Relaxed structures: Ccce AuSn4(110) on R-3m NaN3(01-12)

3 cells of AuSn4(110) on 7 of NaN3(01-12), with [001] along [20-2-1]; the film is strained by +3.5% and −0.1% in the plane and −1.8% along its normal. The learned potential PET-MAD placed the film on the substrate, for up to three pairs of terminations. DFT then relaxed up to 6 Å on each side of the interface, with the rest of the substrate held and the rest of the film rigid, and the same atoms of each slab alone.

The strained slab of Ccce AuSn4(110) alone (15 Au and 60 Sn atoms), relaxed in r2SCAN+rVV10:
75
Lattice="3.5514 5.4821 0 -17.7573 10.9642 0 0 0 26.88" pbc="T T F"
Sn 0.711 2.377 6.571
Sn -5.208 6.032 6.571
Sn -11.127 9.686 6.571
Sn -2.428 6.915 7.591
Sn -8.347 10.569 7.591
Sn -14.266 14.224 7.591
Sn 0.204 5.114 7.926
Sn -5.715 8.768 7.926
Sn -11.634 12.423 7.926
Au -0.622 0.481 8.1
Au -6.542 4.136 8.1
Au -12.461 7.79 8.1
Sn -1.86 2.941 8.696
Sn -7.78 6.596 8.696
Sn -13.698 10.25 8.696
Sn -4.401 5.45 9.5
Sn -10.32 9.105 9.5
Sn -16.239 12.76 9.5
Sn 2.803 4.543 10.498
Sn -3.117 8.198 10.498
Sn -9.036 11.853 10.498
Au -0.044 3.984 10.657
Sn -0.372 6.844 10.674
Au -5.963 7.639 10.657
Sn -6.291 10.499 10.674
Au -11.882 11.293 10.657
Sn -12.21 14.154 10.674
Sn -2.644 4.342 11.753
Sn -8.563 7.997 11.753
Sn -14.482 11.651 11.753
Sn -0.501 1.683 12.315
Sn -6.42 5.338 12.315
Sn -12.339 8.992 12.315
Sn 0.837 4.703 13.268
Sn -5.082 8.357 13.268
Sn -11.001 12.012 13.268
Au -3.168 2.075 13.436
Au -9.088 5.73 13.436
Au -15.007 9.385 13.436
Sn -2.443 6.768 13.605
Sn -8.362 10.423 13.605
Sn -14.281 14.077 13.605
Sn -4.69 4.271 14.562
Sn -10.609 7.925 14.562
Sn -16.528 11.58 14.562
Sn -1.293 3.465 15.143
Sn -7.212 7.12 15.143
Sn -13.131 10.774 15.143
Sn 0.063 6.528 16.148
Sn -5.856 10.183 16.148
Sn -11.775 13.837 16.148
Au -2.734 5.659 16.183
Au -8.653 9.313 16.183
Au -14.572 12.968 16.183
Sn 2.577 4.782 16.34
Sn -3.342 8.437 16.34
Sn -9.261 12.092 16.34
Sn 0.548 2.514 17.382
Sn -5.371 6.169 17.382
Sn -11.29 9.823 17.382
Sn -2.882 3.521 18.105
Sn -8.801 7.176 18.105
Sn -14.72 10.831 18.105
Au -5.643 3.683 18.721
Au -11.562 7.338 18.721
Au -17.481 10.992 18.721
Sn -1.778 6.363 18.884
Sn -7.697 10.018 18.884
Sn -13.616 13.673 18.884
Sn 1.134 4.904 19.237
Sn -4.785 8.559 19.237
Sn -10.704 12.214 19.237
Sn -4.471 5.655 20.285
Sn -10.39 9.31 20.285
Sn -16.309 12.964 20.285
